Relaxed crystal structures

Mg2ZrIr (Fm-3m), relaxed in r2SCAN:
{"group": "Fm-3m", "cell": {"a": 6.526}, "sites": [["Zr", "4a", 0, 0, 0], ["Ir", "4b", 0.5, 0.5, 0.5], ["Mg", "8c", 0.25, 0.25, 0.25]]}

Y2ZrIr (Pnma), relaxed in r2SCAN:
{"group": "Pnma", "cell": {"a": 6.859, "b": 9.349, "c": 6.36}, "sites": [["Zr", "4c", 0.0407, 0.25, 0.8636], ["Y", "8d", 0.1818, 0.0618, 0.3179], ["Ir", "4c", 0.8852, 0.25, 0.4821]]}

Ca4ZrIr (P4/nmm), relaxed in PBEsol:
{"group": "P4/nmm", "origin": 2, "cell": {"a": 4.541, "c": 19.126}, "sites": [["Zr", "2a", 0.75, 0.25, 0], ["Ir", "2c", 0.25, 0.25, 0.0714], ["Ca", "2c", 0.25, 0.25, 0.8697], ["Ca", "2c", 0.25, 0.25, 0.2292], ["Ca", "2c", 0.25, 0.25, 0.6577], ["Ca", "2c", 0.25, 0.25, 0.4477]]}

Sr3Ca2ZrIr (P4/nmm), relaxed in r2SCAN:
{"group": "P4/nmm", "origin": 2, "cell": {"a": 4.617, "c": 26.726}, "sites": [["Zr", "2a", 0.75, 0.25, 0], ["Ir", "2c", 0.25, 0.25, 0.0505], ["Ca", "2c", 0.25, 0.25, 0.9063], ["Ca", "2c", 0.25, 0.25, 0.1637], ["Sr", "2c", 0.25, 0.25, 0.7433], ["Sr", "2c", 0.25, 0.25, 0.3561], ["Sr", "2c", 0.25, 0.25, 0.5477]]}

Sr3Ca2ZrIr (P4/nmm), relaxed in PBEsol:
{"group": "P4/nmm", "origin": 2, "cell": {"a": 4.554, "c": 25.961}, "sites": [["Zr", "2a", 0.75, 0.25, 0], ["Ir", "2c", 0.25, 0.25, 0.0523], ["Ca", "2c", 0.25, 0.25, 0.9044], ["Ca", "2c", 0.25, 0.25, 0.1676], ["Sr", "2c", 0.25, 0.25, 0.7396], ["Sr", "2c", 0.25, 0.25, 0.3578], ["Sr", "2c", 0.25, 0.25, 0.5472]]}

Ca13Zr2Ir2 (I4/mmm), relaxed in r2SCAN:
{"group": "I4/mmm", "cell": {"a": 4.526, "c": 61.255}, "sites": [["Zr", "4d", 0, 0.5, 0.25], ["Ir", "4e", 0, 0, 0.273], ["Ca", "4e", 0, 0, 0.208], ["Ca", "4e", 0, 0, 0.324], ["Ca", "4e", 0, 0, 0.1394], ["Ca", "4e", 0, 0, 0.3955], ["Ca", "4e", 0, 0, 0.0699], ["Ca", "4e", 0, 0, 0.4651], ["Ca", "2a", 0, 0, 0]]}

Ca6MgZrIr (P4/nmm), relaxed in r2SCAN:
{"group": "P4/nmm", "origin": 2, "cell": {"a": 4.444, "c": 32.17}, "sites": [["Zr", "2a", 0.75, 0.25, 0], ["Ir", "2c", 0.25, 0.25, 0.0455], ["Ca", "2c", 0.25, 0.25, 0.9172], ["Mg", "2c", 0.25, 0.25, 0.1351], ["Ca", "2c", 0.25, 0.25, 0.8053], ["Ca", "2c", 0.25, 0.25, 0.2611], ["Ca", "2c", 0.25, 0.25, 0.6711], ["Ca", "2c", 0.25, 0.25, 0.3976], ["Ca", "2c", 0.25, 0.25, 0.5341]]}

Ca6MgZrIr (P4/nmm), relaxed in r2SCAN:
{"group": "P4/nmm", "origin": 2, "cell": {"a": 4.456, "c": 31.763}, "sites": [["Zr", "2a", 0.75, 0.25, 0], ["Ir", "2c", 0.25, 0.25, 0.0456], ["Ca", "2c", 0.25, 0.25, 0.9171], ["Ca", "2c", 0.25, 0.25, 0.1465], ["Ca", "2c", 0.25, 0.25, 0.7825], ["Ca", "2c", 0.25, 0.25, 0.286], ["Mg", "2c", 0.25, 0.25, 0.6576], ["Ca", "2c", 0.25, 0.25, 0.3988], ["Ca", "2c", 0.25, 0.25, 0.5336]]}

Ca7ZrIrZn (Cmcm), relaxed in r2SCAN:
{"group": "Cmcm", "cell": {"a": 4.493, "b": 68.032, "c": 4.518}, "sites": [["Zr", "4c", 0, 0.75, 0.25], ["Ir", "4c", 0, 0.2708, 0.25], ["Ca", "4c", 0, 0.2119, 0.25], ["Ca", "4c", 0, 0.3172, 0.25], ["Ca", "4c", 0, 0.1498, 0.25], ["Ca", "4c", 0, 0.3816, 0.25], ["Ca", "4c", 0, 0.0874, 0.25], ["Ca", "4c", 0, 0.4446, 0.25], ["Ca", "4c", 0, 0.0227, 0.25], ["Zn", "4c", 0, 0.4908, 0.25]]}

Ca7ZrIrZn (P4/nmm), relaxed in r2SCAN:
{"group": "P4/nmm", "origin": 2, "cell": {"a": 4.365, "c": 36.632}, "sites": [["Zr", "2a", 0.75, 0.25, 0], ["Ir", "2c", 0.25, 0.25, 0.0419], ["Ca", "2c", 0.25, 0.25, 0.926], ["Zn", "2c", 0.25, 0.25, 0.1145], ["Ca", "2c", 0.25, 0.25, 0.8354], ["Ca", "2c", 0.25, 0.25, 0.2234], ["Ca", "2c", 0.25, 0.25, 0.7158], ["Ca", "2c", 0.25, 0.25, 0.3462], ["Ca", "2c", 0.25, 0.25, 0.5921], ["Ca", "2c", 0.25, 0.25, 0.4694]]}
